Relaxed structures from a DFT study of these cases:
- a 2-atom Ir cluster on α-cristobalite SiO2(101) with 4.9 Si-CH3 per nm²
- a single Ir adatom on α-cristobalite SiO2(101) with 4.9 Si-CH3 per nm²
- a 3-atom Ir cluster on α-cristobalite SiO2(101) with 4.9 Si-CH3 per nm²
- a 4-atom Ir cluster on α-cristobalite SiO2(101) with 4.9 Si-CH3 per nm²
- a 5-atom Ir cluster on α-cristobalite SiO2(101) with 4.9 Si-CH3 per nm²
- a 6-atom Ir cluster on α-cristobalite SiO2(101) with 4.9 Si-CH3 per nm²

They can include metastable forms and reference structures, such as a clean host or a free molecule. Learned potentials proposed many of the starting structures, and made any amorphous part.

A slab (C8H32Ir3O56Si32, net moment 3 μB), relaxed in r2SCAN+rVV10 with the first 40 atoms held:
131
Lattice="12.8567 0 0 -2.0524 12.6918 0 0 0 27.8" pbc="T T F"
H 7.08 2.814 2
H 3.353 5.987 2
H -0.375 9.16 2
H 8.755 12.333 2
H 1.73 0.184 2.474
H 10.859 3.357 2.474
H 7.132 6.53 2.474
H 3.405 9.703 2.474
O 5.86 1.102 3.332
O 2.133 4.275 3.332
O 11.262 7.448 3.332
O 7.535 10.621 3.332
Si 6.589 2.542 3.355
Si 2.862 5.715 3.355
Si -0.866 8.888 3.355
Si 8.264 12.061 3.355
Si 2.254 0.294 3.843
O 9.266 0.518 3.774
Si 11.383 3.467 3.843
O 5.539 3.691 3.774
Si 7.656 6.64 3.843
O 1.812 6.864 3.774
Si 3.929 9.813 3.843
O 10.942 10.037 3.774
O 0 2.816 3.898
O 9.129 5.989 3.898
O 5.402 9.162 3.898
O 1.675 12.335 3.898
Si 5.232 0.017 4.345
O 2.383 1.84 4.29
Si 1.505 3.19 4.345
O 11.512 5.013 4.29
Si 10.634 6.363 4.345
O 7.785 8.186 4.29
Si 6.907 9.536 4.345
O 4.058 11.359 4.29
O 7.806 2.577 4.414
O 4.078 5.75 4.414
O 0.351 8.923 4.414
O 9.48 12.096 4.414
Si 9.103 1.718 4.843
Si 5.375 4.894 4.845
Si 1.648 8.066 4.838
Si 10.777 11.24 4.844
O 10.406 2.675 4.865
O 6.683 5.842 4.865
O 2.952 9.018 4.867
O -0.774 12.191 4.863
O 5.307 0.594 5.846
O 1.504 3.843 5.83
O 10.666 6.991 5.832
O 6.967 10.202 5.819
O 8.902 1.115 6.323
O 5.179 4.32 6.346
O 1.447 7.45 6.319
O 10.576 10.65 6.331
O 0.32 2.077 7.337
Si 1.04 3.516 7.342
Si 10.201 6.719 7.348
O 5.794 8.424 7.277
Si 6.474 9.886 7.323
Si 4.808 0.392 7.366
O 9.507 5.268 7.435
O 1.953 11.69 7.5
O 3.861 1.642 7.705
O 3.654 6.989 7.731
Si 2.183 7.624 7.741
O 11.056 0.584 7.781
Si 9.584 1.242 7.781
O 7.333 3.8 7.798
Si 5.876 4.483 7.789
O 9.154 7.847 7.816
O -0.138 10.118 7.784
Si -1.606 10.789 7.792
O 5.406 10.992 7.817
O -0.011 4.628 7.888
O 9.721 2.792 8.227
O 2.267 9.169 8.18
Si 12.532 0.977 8.341
O 2.301 3.564 8.336
O 6.02 6.018 8.265
O 11.493 6.813 8.326
Si 5.121 7.383 8.329
O -1.453 12.333 8.251
O 6.049 0.415 8.403
Si 8.823 4.135 8.372
O 7.707 9.939 8.371
Si 1.329 10.486 8.385
O 8.653 0.461 8.837
O 1.264 6.78 8.815
Si 3.57 2.725 8.891
O 4.921 3.722 8.9
Si -0.137 5.908 8.867
Si 8.989 9.076 8.87
O 10.311 10.016 8.85
Si 5.273 12.22 8.879
C 5.055 8.15 9.999
H 4.185 8.809 10.041
C 12.431 1.609 10.07
H 11.625 2.344 10.134
C 8.714 4.652 10.136
H 2.666 0.896 10.196
H 8.018 5.486 10.248
H 5.941 8.755 10.199
C 1.215 10.847 10.189
C 3.284 1.766 10.436
H 0.498 2.09 10.397
H 0.313 11.415 10.421
H 9.68 4.961 10.54
C 8.766 8.474 10.595
H 2.069 11.412 10.564
C 5.072 11.672 10.622
H 8.345 3.825 10.747
Ir 4.24 4.84 10.712
C -0.403 5.582 10.673
Ir 2.049 5.782 10.733
H 7.93 7.78 10.689
H 1.168 9.904 10.741
H 12.201 0.8 10.767
H 4.238 1.4 10.825
H 12.065 4.578 10.844
H 4.935 7.4 10.787
H 4.239 10.985 10.763
H 9.67 7.961 10.928
H 11.724 6.312 11.042
H 5.979 11.171 10.967
H 2.807 2.355 11.219
H 8.59 9.309 11.276
H 4.91 12.542 11.262
H 0.411 5.668 11.517
Ir 3.105 5.142 12.758

A slab (C8H32Ir3O56Si32, net moment 3 μB), relaxed in r2SCAN+rVV10 with the first 40 atoms held:
131
Lattice="12.8567 0 0 -2.0524 12.6918 0 0 0 27.8" pbc="T T F"
H 7.08 2.814 2
H 3.353 5.987 2
H -0.375 9.16 2
H 8.755 12.333 2
H 1.73 0.184 2.474
H 10.859 3.357 2.474
H 7.132 6.53 2.474
H 3.405 9.703 2.474
O 5.86 1.102 3.332
O 2.133 4.275 3.332
O 11.262 7.448 3.332
O 7.535 10.621 3.332
Si 6.589 2.542 3.355
Si 2.862 5.715 3.355
Si -0.866 8.888 3.355
Si 8.264 12.061 3.355
Si 2.254 0.294 3.843
O 9.266 0.518 3.774
Si 11.383 3.467 3.843
O 5.539 3.691 3.774
Si 7.656 6.64 3.843
O 1.812 6.864 3.774
Si 3.929 9.813 3.843
O 10.942 10.037 3.774
O 0 2.816 3.898
O 9.129 5.989 3.898
O 5.402 9.162 3.898
O 1.675 12.335 3.898
Si 5.232 0.017 4.345
O 2.383 1.84 4.29
Si 1.505 3.19 4.345
O 11.512 5.013 4.29
Si 10.634 6.363 4.345
O 7.785 8.186 4.29
Si 6.907 9.536 4.345
O 4.058 11.359 4.29
O 7.806 2.577 4.414
O 4.078 5.75 4.414
O 0.351 8.923 4.414
O 9.48 12.096 4.414
Si 9.104 1.72 4.844
Si 5.378 4.892 4.845
Si 1.648 8.066 4.837
Si 10.778 11.239 4.837
O 10.408 2.674 4.865
O 6.679 5.851 4.865
O 2.951 9.022 4.867
O -0.774 12.193 4.865
O 1.529 3.797 5.848
O 10.632 7.013 5.831
O 6.958 10.194 5.82
O 5.276 0.601 5.853
O 8.91 1.123 6.329
O 5.213 4.279 6.328
O 1.442 7.45 6.309
O 10.583 10.617 6.311
Si 6.525 9.862 7.335
Si 4.82 0.316 7.372
Si 1.074 3.531 7.378
O 9.547 5.225 7.386
Si 10.258 6.674 7.366
O 5.882 8.388 7.35
O 0.361 2.087 7.456
O 2.066 11.558 7.471
O 3.716 6.955 7.591
O 11.09 0.561 7.736
Si 2.216 7.529 7.72
O -0.099 10.086 7.725
Si 9.619 1.228 7.777
O 3.768 1.448 7.823
O 7.386 3.75 7.789
Si 5.907 4.398 7.784
Si -1.565 10.764 7.75
O 5.442 10.945 7.848
O 0.034 4.645 7.881
O 9.212 7.762 7.971
O 2.288 9.066 8.233
O -1.385 12.309 8.182
Si 12.557 0.916 8.348
O 9.767 2.763 8.268
O 6.051 5.94 8.25
O 11.579 6.734 8.28
Si 5.147 7.288 8.279
O 7.794 9.931 8.325
Si 1.366 10.391 8.343
O 6.083 0.387 8.383
O 2.359 3.571 8.37
Si 8.869 4.118 8.354
O 8.697 0.427 8.834
O 4.97 3.609 8.835
O 1.434 6.613 8.78
O 10.339 10.048 8.834
Si 3.631 2.693 8.858
Si -0.039 5.913 8.944
Si 9.051 9.075 8.905
Si 5.309 12.201 8.871
C 4.916 7.862 10.017
H 4.206 8.689 10.046
C 12.387 1.283 10.15
C 8.785 4.737 10.093
H 8.024 5.519 10.156
C 1.243 10.842 10.154
H 11.532 1.933 10.343
H 11.935 4.096 10.346
H 9.736 5.17 10.424
H 0.345 11.44 10.368
H 0.862 4.198 10.46
H 5.846 8.2 10.474
H 2.086 11.43 10.531
H 0.414 1.75 10.585
C 3.412 2.086 10.585
C -0.076 4.748 10.566
H 4.512 7.053 10.63
C 5.08 11.643 10.613
H 12.211 0.341 10.677
H 2.604 1.357 10.657
C 8.596 8.784 10.707
H 4.269 10.923 10.717
H 8.51 3.943 10.791
H 1.397 9.858 10.761
H 4.332 1.601 10.92
H 8.039 7.866 10.92
H 7.924 9.616 10.965
H 5.992 11.165 10.976
Ir -0.1 6.915 11.139
Ir 10.598 7.911 11.231
Ir -0.326 9.311 11.152
H 3.199 2.904 11.276
H 4.871 12.493 11.266
H 9.381 9.136 11.559
H -0.209 4.989 11.658

A slab (C8H32Ir3O56Si32, net moment 3 μB), relaxed in r2SCAN+rVV10 with the first 40 atoms held:
131
Lattice="12.8567 0 0 -2.0524 12.6918 0 0 0 27.8" pbc="T T F"
H 7.08 2.814 2
H 3.353 5.987 2
H -0.375 9.16 2
H 8.755 12.333 2
H 1.73 0.184 2.474
H 10.859 3.357 2.474
H 7.132 6.53 2.474
H 3.405 9.703 2.474
O 5.86 1.102 3.332
O 2.133 4.275 3.332
O 11.262 7.448 3.332
O 7.535 10.621 3.332
Si 6.589 2.542 3.355
Si 2.862 5.715 3.355
Si -0.866 8.888 3.355
Si 8.264 12.061 3.355
Si 2.254 0.294 3.843
O 9.266 0.518 3.774
Si 11.383 3.467 3.843
O 5.539 3.691 3.774
Si 7.656 6.64 3.843
O 1.812 6.864 3.774
Si 3.929 9.813 3.843
O 10.942 10.037 3.774
O 0 2.816 3.898
O 9.129 5.989 3.898
O 5.402 9.162 3.898
O 1.675 12.335 3.898
Si 5.232 0.017 4.345
O 2.383 1.84 4.29
Si 1.505 3.19 4.345
O 11.512 5.013 4.29
Si 10.634 6.363 4.345
O 7.785 8.186 4.29
Si 6.907 9.536 4.345
O 4.058 11.359 4.29
O 7.806 2.577 4.414
O 4.078 5.75 4.414
O 0.351 8.923 4.414
O 9.48 12.096 4.414
Si 9.103 1.72 4.843
Si 5.375 4.892 4.842
Si 1.649 8.066 4.84
Si 10.778 11.239 4.839
O 10.407 2.672 4.864
O 6.68 5.847 4.864
O 2.954 9.018 4.865
O -0.774 12.19 4.866
O 5.287 0.66 5.831
O 1.536 3.796 5.845
O 10.675 6.981 5.841
O 6.941 10.146 5.844
O 8.897 1.118 6.322
O 5.163 4.292 6.32
O 1.431 7.475 6.322
O 10.585 10.625 6.32
Si 4.757 0.358 7.324
O 9.413 5.247 7.346
Si 10.151 6.677 7.336
Si 6.408 9.867 7.339
O 1.986 11.601 7.276
O 0.251 2.11 7.391
Si 1.013 3.53 7.35
O 5.676 8.432 7.378
O 11.008 0.575 7.823
Si 9.547 1.257 7.794
O 3.698 1.481 7.788
O 7.285 3.757 7.805
Si 5.816 4.425 7.79
O -0.004 4.708 7.778
O 3.549 6.92 7.802
Si 2.089 7.609 7.788
O 9.085 7.823 7.764
O -0.136 10.126 7.825
Si -1.595 10.803 7.771
O 5.378 11.022 7.781
O 9.695 2.806 8.235
O 5.959 5.975 8.237
O 2.269 9.163 8.221
O -1.487 12.343 8.205
Si 8.771 4.137 8.343
Si 1.37 10.508 8.296
O 5.957 0.372 8.41
Si 12.486 0.979 8.38
O 2.244 3.556 8.402
O 11.355 6.736 8.412
Si 5.03 7.303 8.352
O 7.644 9.908 8.394
O 8.571 0.505 8.832
O 4.858 3.651 8.828
O 1.115 6.881 8.841
Si 8.929 9.03 8.824
O 10.284 9.968 8.792
Si 3.544 2.697 8.865
Si -0.178 5.899 8.871
Si 5.224 12.226 8.866
C 1.348 11.2 10.013
H 0.539 11.983 9.992
C 12.404 1.511 10.137
C 8.681 4.734 10.084
C 4.915 7.874 10.103
H 7.955 5.547 10.161
H 4.038 8.514 10.223
H 11.517 2.127 10.298
H 2.281 11.669 10.326
H 0.419 2.091 10.443
H 5.784 8.449 10.424
H 9.64 5.097 10.454
C 3.365 2.101 10.596
C -0.348 5.276 10.591
C 8.83 8.473 10.585
C 5.069 11.598 10.588
H 2.526 1.415 10.734
H 8.35 3.927 10.741
H 11.749 4.499 10.68
H 9.425 7.573 10.745
H 1.101 10.344 10.716
H 4.325 10.807 10.687
H 12.342 0.631 10.789
H 4.8 7.022 10.776
H 4.278 1.587 10.906
H 0.602 4.85 10.921
H 7.794 8.242 10.851
H 6.034 11.195 10.909
Ir 10.458 10.201 11.029
H 3.218 2.947 11.271
H -0.602 6.093 11.271
H 4.808 12.405 11.275
H 9.05 9.179 11.512
Ir -0.36 11.263 11.669
Ir 10.76 10.989 13.25

A slab (C8H32Ir3O56Si32, net moment 1 μB), relaxed in r2SCAN+rVV10 with the first 40 atoms held:
131
Lattice="12.8567 0 0 -2.0524 12.6918 0 0 0 27.8" pbc="T T F"
H 7.08 2.814 2
H 3.353 5.987 2
H -0.375 9.16 2
H 8.755 12.333 2
H 1.73 0.184 2.474
H 10.859 3.357 2.474
H 7.132 6.53 2.474
H 3.405 9.703 2.474
O 5.86 1.102 3.332
O 2.133 4.275 3.332
O 11.262 7.448 3.332
O 7.535 10.621 3.332
Si 6.589 2.542 3.355
Si 2.862 5.715 3.355
Si -0.866 8.888 3.355
Si 8.264 12.061 3.355
Si 2.254 0.294 3.843
O 9.266 0.518 3.774
Si 11.383 3.467 3.843
O 5.539 3.691 3.774
Si 7.656 6.64 3.843
O 1.812 6.864 3.774
Si 3.929 9.813 3.843
O 10.942 10.037 3.774
O 0 2.816 3.898
O 9.129 5.989 3.898
O 5.402 9.162 3.898
O 1.675 12.335 3.898
Si 5.232 0.017 4.345
O 2.383 1.84 4.29
Si 1.505 3.19 4.345
O 11.512 5.013 4.29
Si 10.634 6.363 4.345
O 7.785 8.186 4.29
Si 6.907 9.536 4.345
O 4.058 11.359 4.29
O 7.806 2.577 4.414
O 4.078 5.75 4.414
O 0.351 8.923 4.414
O 9.48 12.096 4.414
Si 9.108 1.727 4.825
Si 5.373 4.891 4.837
Si 1.651 8.063 4.849
Si 10.781 11.239 4.85
O 10.405 2.688 4.863
O 6.677 5.847 4.867
O 2.951 9.023 4.864
O -0.776 12.2 4.865
O 5.218 0.736 5.783
O 1.587 3.833 5.829
O 10.638 6.871 5.878
O 6.896 10.165 5.856
O 8.959 1.089 6.286
O 5.176 4.276 6.324
O 1.489 7.463 6.341
O 10.64 10.63 6.339
Si 5.04 0.264 7.307
O 2.351 11.477 7.31
O 11.362 0.734 7.432
Si 1.388 3.472 7.387
O 7.544 3.847 7.414
Si 10.382 6.573 7.447
O 6.047 8.277 7.417
Si 6.629 9.782 7.416
O 0.84 1.966 7.495
Si 9.815 1.138 7.648
O 3.767 6.971 7.616
Si 6.045 4.366 7.674
O 0.062 10.168 7.655
O 9.785 5.115 7.771
Si 2.269 7.553 7.758
Si -1.455 10.715 7.766
O 6.495 0.346 7.978
O 0.305 4.472 8.036
O 9.321 7.657 7.975
O 4.008 1.238 8.085
O 2.801 3.59 8.187
O -1.075 6.729 8.24
O 5.549 10.721 8.191
Si -0.128 0.94 8.29
O 9.772 2.617 8.281
O 6.04 5.842 8.308
Si 5.205 7.24 8.327
O 2.362 9.074 8.292
O 8.002 9.877 8.263
Si 1.534 10.463 8.275
O -1.377 12.226 8.324
Si 8.852 3.941 8.395
O 9.122 0.07 8.623
O 5.381 3.372 8.819
O 10.583 9.824 8.831
Si 3.89 2.627 8.913
Si 0.095 5.827 8.909
O 1.472 6.684 8.861
Si 9.195 8.983 8.895
Si 5.547 12.22 8.865
C 12.36 1.51 10.004
H 11.941 2.517 9.991
C 1.44 11.18 9.978
H 0.843 12.095 9.951
C 8.212 4.082 10.128
C 4.987 7.827 10.059
H 4.479 8.794 10.062
H 7.607 4.998 10.227
H 2.465 11.406 10.331
H 11.628 0.85 10.477
Ir 6.836 2.536 10.488
H 0.399 1.517 10.628
H 4.38 7.122 10.631
H 5.941 7.947 10.573
C 8.895 8.503 10.647
C 3.59 2.291 10.684
H 11.583 4.884 10.707
C -0.319 5.412 10.653
H 8.126 7.732 10.715
H 0.997 10.5 10.707
H 2.624 1.787 10.845
H 9.017 4.134 10.863
Ir 7.301 0.167 10.994
H 0.445 4.774 11.101
H 9.813 8.086 11.069
H 7.554 11.515 11.109
Ir 4.992 0.904 11.277
H 3.598 3.21 11.278
H -0.403 6.317 11.257
H 8.592 9.348 11.267
H 7.702 2.43 11.76
C 6.694 11.661 11.767
H 6.17 10.695 11.87
H 5.19 1.632 12.617
H 7.02 11.997 12.757

A slab (C8H32Ir3O56Si32, net moment 3 μB), relaxed in PBEsol with the first 40 atoms held:
131
Lattice="12.8567 0 0 -2.0524 12.6918 0 0 0 27.8" pbc="T T F"
H 7.08 2.814 2
H 3.353 5.987 2
H -0.375 9.16 2
H 8.755 12.333 2
H 1.73 0.184 2.474
H 10.859 3.357 2.474
H 7.132 6.53 2.474
H 3.405 9.703 2.474
O 5.86 1.102 3.332
O 2.133 4.275 3.332
O 11.262 7.448 3.332
O 7.535 10.621 3.332
Si 6.589 2.542 3.355
Si 2.862 5.715 3.355
Si -0.866 8.888 3.355
Si 8.264 12.061 3.355
Si 2.254 0.294 3.843
O 9.266 0.518 3.774
Si 11.383 3.467 3.843
O 5.539 3.691 3.774
Si 7.656 6.64 3.843
O 1.812 6.864 3.774
Si 3.929 9.813 3.843
O 10.942 10.037 3.774
O 0 2.816 3.898
O 9.129 5.989 3.898
O 5.402 9.162 3.898
O 1.675 12.335 3.898
Si 5.232 0.017 4.345
O 2.383 1.84 4.29
Si 1.505 3.19 4.345
O 11.512 5.013 4.29
Si 10.634 6.363 4.345
O 7.785 8.186 4.29
Si 6.907 9.536 4.345
O 4.058 11.359 4.29
O 7.806 2.577 4.414
O 4.078 5.75 4.414
O 0.351 8.923 4.414
O 9.48 12.096 4.414
Si 1.657 8.073 4.835
Si 9.107 1.715 4.859
O 10.411 2.678 4.881
Si 5.38 4.892 4.859
O 6.687 5.85 4.88
O 2.96 9.031 4.881
Si 10.776 11.238 4.853
O -0.77 12.191 4.882
O 10.743 6.967 5.842
O 6.976 10.169 5.841
O 5.241 0.544 5.878
O 1.467 3.832 5.865
O 1.487 7.454 6.312
O 8.92 1.11 6.35
O 5.197 4.299 6.355
O 10.542 10.654 6.352
Si 4.869 0.372 7.448
Si 1.087 3.574 7.436
Si 10.243 6.727 7.352
Si 6.662 9.967 7.417
O 0.41 2.11 7.501
O 9.475 5.324 7.484
O 0.006 10.195 7.494
O 3.827 7.062 7.585
O 6.056 8.489 7.628
O 11.129 0.595 7.741
Si 2.306 7.602 7.7
O 9.259 7.949 7.735
Si -1.471 10.803 7.728
Si 9.661 1.277 7.789
O 3.827 1.554 7.816
O 7.387 3.74 7.765
Si 5.922 4.436 7.805
O 2.145 11.647 7.809
O 5.579 11.07 7.893
O 0.025 4.637 8.097
O 9.835 2.84 8.191
O 2.354 9.13 8.223
O 6.207 0.555 8.35
O 6.13 5.98 8.259
O 8.014 10.154 8.32
O -1.379 12.328 8.257
Si 12.576 0.957 8.407
O 2.408 3.662 8.376
Si 8.848 4.121 8.387
O 11.515 6.8 8.394
Si 5.223 7.331 8.395
Si 1.334 10.384 8.445
O 1.491 6.67 8.729
O 8.773 0.549 8.935
Si 3.662 2.76 8.895
O 4.996 3.699 8.912
Si 9.166 9.127 8.862
O 10.627 9.937 8.919
Si 5.371 12.323 8.921
Si 0.025 6.016 8.997
C 12.384 1.417 10.183
C 8.711 4.546 10.178
C 4.909 7.737 10.169
H 4.173 8.552 10.25
C 0.779 10.483 10.201
H 11.614 2.199 10.28
H 7.92 5.294 10.348
H 0.229 11.441 10.341
H 8.022 7.739 10.55
C 8.924 8.382 10.516
H 2.579 1.402 10.65
H 0.459 1.803 10.624
C 3.42 2.11 10.605
H 9.669 4.946 10.584
Ir 10.584 7.136 10.619
Ir -0.637 9.045 10.633
C 5.016 11.752 10.638
H 4.508 6.858 10.699
H 5.832 8.056 10.679
H 4.086 11.162 10.668
H 12.062 0.541 10.769
H 8.462 3.645 10.763
H 4.328 1.571 10.919
H 1.643 10.477 10.89
H 5.835 11.126 11.023
Ir -0.088 6.437 11.221
H 3.236 2.916 11.331
H 8.862 9.126 11.323
H 4.896 12.612 11.315
H 1.419 4.283 11.519
H 0.373 8.588 11.738
H -0.291 3.864 11.842
C 0.477 4.645 11.975
H 10.196 7.274 12.119
H 0.642 4.793 13.065

A slab (C8H32Ir3O56Si32, net moment 3 μB), relaxed in rev-vdW-DF2 with the first 40 atoms held:
131
Lattice="12.8567 0 0 -2.0524 12.6918 0 0 0 27.8" pbc="T T F"
H 7.08 2.814 2
H 3.353 5.987 2
H -0.375 9.16 2
H 8.755 12.333 2
H 1.73 0.184 2.474
H 10.859 3.357 2.474
H 7.132 6.53 2.474
H 3.405 9.703 2.474
O 5.86 1.102 3.332
O 2.133 4.275 3.332
O 11.262 7.448 3.332
O 7.535 10.621 3.332
Si 6.589 2.542 3.355
Si 2.862 5.715 3.355
Si -0.866 8.888 3.355
Si 8.264 12.061 3.355
Si 2.254 0.294 3.843
O 9.266 0.518 3.774
Si 11.383 3.467 3.843
O 5.539 3.691 3.774
Si 7.656 6.64 3.843
O 1.812 6.864 3.774
Si 3.929 9.813 3.843
O 10.942 10.037 3.774
O 0 2.816 3.898
O 9.129 5.989 3.898
O 5.402 9.162 3.898
O 1.675 12.335 3.898
Si 5.232 0.017 4.345
O 2.383 1.84 4.29
Si 1.505 3.19 4.345
O 11.512 5.013 4.29
Si 10.634 6.363 4.345
O 7.785 8.186 4.29
Si 6.907 9.536 4.345
O 4.058 11.359 4.29
O 7.806 2.577 4.414
O 4.078 5.75 4.414
O 0.351 8.923 4.414
O 9.48 12.096 4.414
Si 9.105 1.716 4.861
O 10.416 2.675 4.892
Si 5.379 4.888 4.863
O 6.687 5.851 4.892
Si 1.649 8.062 4.854
O 2.959 9.023 4.893
Si 10.779 11.235 4.855
O -0.767 12.194 4.892
O 10.629 7.019 5.842
O 6.961 10.191 5.837
O 5.282 0.61 5.863
O 1.526 3.806 5.861
O 1.432 7.435 6.332
O 10.575 10.601 6.334
O 8.899 1.105 6.351
O 5.202 4.262 6.351
Si 4.81 0.315 7.388
Si 1.061 3.539 7.401
O 9.552 5.223 7.427
Si 10.253 6.686 7.388
O 5.891 8.377 7.396
Si 6.526 9.864 7.364
O 0.345 2.085 7.474
O 2.059 11.544 7.471
O 3.728 6.915 7.598
Si 2.228 7.512 7.743
O 11.095 0.514 7.755
Si 9.626 1.209 7.803
O 3.736 1.443 7.837
O 7.397 3.706 7.801
Si 5.915 4.373 7.811
O -0.094 10.04 7.751
Si -1.555 10.752 7.777
O 0.006 4.652 7.914
O 5.421 10.947 7.867
O 9.189 7.773 7.99
O -1.342 12.306 8.202
O 9.806 2.751 8.295
O 6.083 5.92 8.29
O 11.581 6.779 8.309
Si 5.152 7.263 8.322
O 2.326 9.056 8.265
O 6.061 0.396 8.43
Si 12.563 0.898 8.379
O 2.345 3.584 8.413
Si 8.877 4.098 8.393
O 7.789 9.957 8.379
Si 1.376 10.375 8.373
O 1.446 6.608 8.83
O 8.695 0.429 8.884
Si 3.617 2.683 8.896
O 4.975 3.592 8.881
O 10.339 10.067 8.888
Si 5.296 12.199 8.914
Si -0.049 5.928 8.988
Si 9.05 9.079 8.959
C 4.876 7.798 10.076
H 4.208 8.671 10.108
C 12.38 1.247 10.192
C 8.761 4.679 10.152
H 7.985 5.456 10.229
C 1.251 10.838 10.19
H 11.539 1.929 10.382
H 11.904 4.095 10.405
H 0.358 11.458 10.395
H 0.848 4.195 10.511
H 9.71 5.11 10.514
C 3.401 2.07 10.632
C -0.098 4.747 10.627
H 4.393 6.982 10.636
H 5.809 8.059 10.593
H 2.11 11.418 10.568
H 12.159 0.295 10.701
H 2.59 1.333 10.707
H 0.424 1.675 10.65
C 5.077 11.636 10.666
H 8.48 3.852 10.821
C 8.539 8.769 10.768
H 1.393 9.847 10.807
H 4.268 10.902 10.775
H 7.938 7.856 10.913
H 4.332 1.587 10.968
H 7.88 9.627 11.005
H 6.004 11.168 11.028
Ir -0.137 6.918 11.194
Ir 10.548 7.945 11.219
Ir -0.344 9.331 11.217
H 3.184 2.896 11.326
H 4.859 12.492 11.321
H -0.218 4.981 11.732
H 9.262 9.04 11.723

A slab (C8H32Ir3O56Si32, net moment 3 μB), relaxed in PBEsol with the first 40 atoms held:
131
Lattice="12.8567 0 0 -2.0524 12.6918 0 0 0 27.8" pbc="T T F"
H 7.08 2.814 2
H 3.353 5.987 2
H -0.375 9.16 2
H 8.755 12.333 2
H 1.73 0.184 2.474
H 10.859 3.357 2.474
H 7.132 6.53 2.474
H 3.405 9.703 2.474
O 5.86 1.102 3.332
O 2.133 4.275 3.332
O 11.262 7.448 3.332
O 7.535 10.621 3.332
Si 6.589 2.542 3.355
Si 2.862 5.715 3.355
Si -0.866 8.888 3.355
Si 8.264 12.061 3.355
Si 2.254 0.294 3.843
O 9.266 0.518 3.774
Si 11.383 3.467 3.843
O 5.539 3.691 3.774
Si 7.656 6.64 3.843
O 1.812 6.864 3.774
Si 3.929 9.813 3.843
O 10.942 10.037 3.774
O 0 2.816 3.898
O 9.129 5.989 3.898
O 5.402 9.162 3.898
O 1.675 12.335 3.898
Si 5.232 0.017 4.345
O 2.383 1.84 4.29
Si 1.505 3.19 4.345
O 11.512 5.013 4.29
Si 10.634 6.363 4.345
O 7.785 8.186 4.29
Si 6.907 9.536 4.345
O 4.058 11.359 4.29
O 7.806 2.577 4.414
O 4.078 5.75 4.414
O 0.351 8.923 4.414
O 9.48 12.096 4.414
Si 9.107 1.72 4.856
O 10.415 2.675 4.88
Si 5.379 4.891 4.854
O 6.686 5.849 4.881
Si 1.652 8.064 4.854
O 2.958 9.023 4.882
Si 10.78 11.238 4.853
O -0.767 12.19 4.884
O 5.276 0.637 5.851
O 1.543 3.8 5.853
O 10.678 6.978 5.851
O 6.935 10.15 5.851
O 8.899 1.133 6.349
O 5.163 4.287 6.339
O 1.443 7.477 6.348
O 10.578 10.638 6.351
Si 4.743 0.383 7.36
O 0.224 2.147 7.42
Si 1.009 3.56 7.365
O 9.379 5.288 7.395
Si 10.142 6.711 7.356
O 5.629 8.46 7.394
Si 6.386 9.887 7.352
O 1.933 11.639 7.374
Si 9.542 1.29 7.832
O 3.696 1.539 7.791
Si 5.816 4.444 7.817
O -0.008 4.754 7.772
Si 2.088 7.624 7.83
O 9.102 7.896 7.757
Si -1.617 10.847 7.814
O 5.36 11.065 7.778
O 11.002 0.59 7.883
O 7.278 3.75 7.862
O 3.544 6.922 7.89
O -0.173 10.12 7.895
O 5.985 6 8.243
O -1.464 12.393 8.234
O 9.706 2.841 8.286
O 2.269 9.186 8.259
Si 12.482 1.018 8.431
O 2.226 3.596 8.442
Si 8.76 4.168 8.407
O 11.343 6.771 8.447
Si 5.042 7.322 8.404
O 7.602 9.928 8.431
Si 1.336 10.51 8.368
O 5.939 0.408 8.458
O 8.558 0.545 8.88
Si 3.535 2.734 8.898
O 4.844 3.705 8.88
Si -0.191 5.921 8.899
O 1.1 6.917 8.896
Si 8.885 9.042 8.889
O 10.228 10.072 8.871
Si 5.215 12.25 8.893
C 1.3 11.097 10.135
H 0.538 11.968 10.147
C 12.438 1.532 10.199
C 8.683 4.765 10.151
H 7.963 5.596 10.23
C 5.027 7.851 10.17
H 4.358 8.712 10.314
H 11.507 2.081 10.41
H 0.43 2.179 10.468
H 9.658 5.127 10.508
H 6.035 8.133 10.514
H 2.258 11.48 10.519
C 3.361 2.117 10.626
C -0.367 5.276 10.615
C 5.065 11.62 10.62
H 11.728 4.486 10.687
C 8.964 8.7 10.677
H 4.284 10.854 10.732
H 12.471 0.632 10.846
H 2.516 1.423 10.763
H 8.349 3.956 10.819
H 4.666 7.027 10.803
H 0.992 10.167 10.761
H 4.284 1.598 10.929
H 9.492 7.771 10.946
H 6.023 11.173 10.928
H 0.592 4.851 10.95
Ir 10.255 10.323 11.02
H 8.014 8.747 11.23
H 3.217 2.965 11.314
H -0.637 6.091 11.304
H 4.844 12.447 11.312
Ir -0.414 11.144 11.609
H 9.34 10.546 12.439
Ir 10.762 11.205 13.24
